Relaxed structures from a DFT study of a free-standing 0.5 nm thick (010) film of NiSi (Pnma); 3 atomic layers

They can include metastable forms, forms that only their symmetry keeps from distorting, and reference structures, such as a clean host or a free molecule. Many lattices were held, and may come from another functional.

A film (6 Ni and 6 Si atoms), relaxed in PBEsol:
12
Lattice="5.1166 0 0 0 5.5713 0 0 0 18.3" pbc="T T F"
Ni 2.629 1.055 7.604
Ni 0.071 1.731 7.604
Si 3.458 3.165 7.587
Si 0.9 5.192 7.587
Si 4.172 0.467 9.15
Si 1.614 2.319 9.15
Ni 5.076 3.841 9.15
Ni 2.518 4.516 9.15
Ni 2.629 1.055 10.696
Ni 0.071 1.731 10.696
Si 3.458 3.165 10.713
Si 0.9 5.192 10.713

A film (6 Ni and 6 Si atoms), relaxed in r2SCAN:
12
Lattice="5.1166 0 0 0 5.5713 0 0 0 18.3" pbc="T T F"
Ni 2.628 1.054 7.614
Ni 0.069 1.731 7.614
Si 3.455 3.155 7.587
Si 0.897 5.202 7.587
Si 4.179 0.454 9.15
Si 1.62 2.332 9.15
Ni 5.079 3.848 9.15
Ni 2.52 4.509 9.15
Ni 2.628 1.054 10.686
Ni 0.069 1.731 10.686
Si 3.455 3.155 10.713
Si 0.897 5.202 10.713
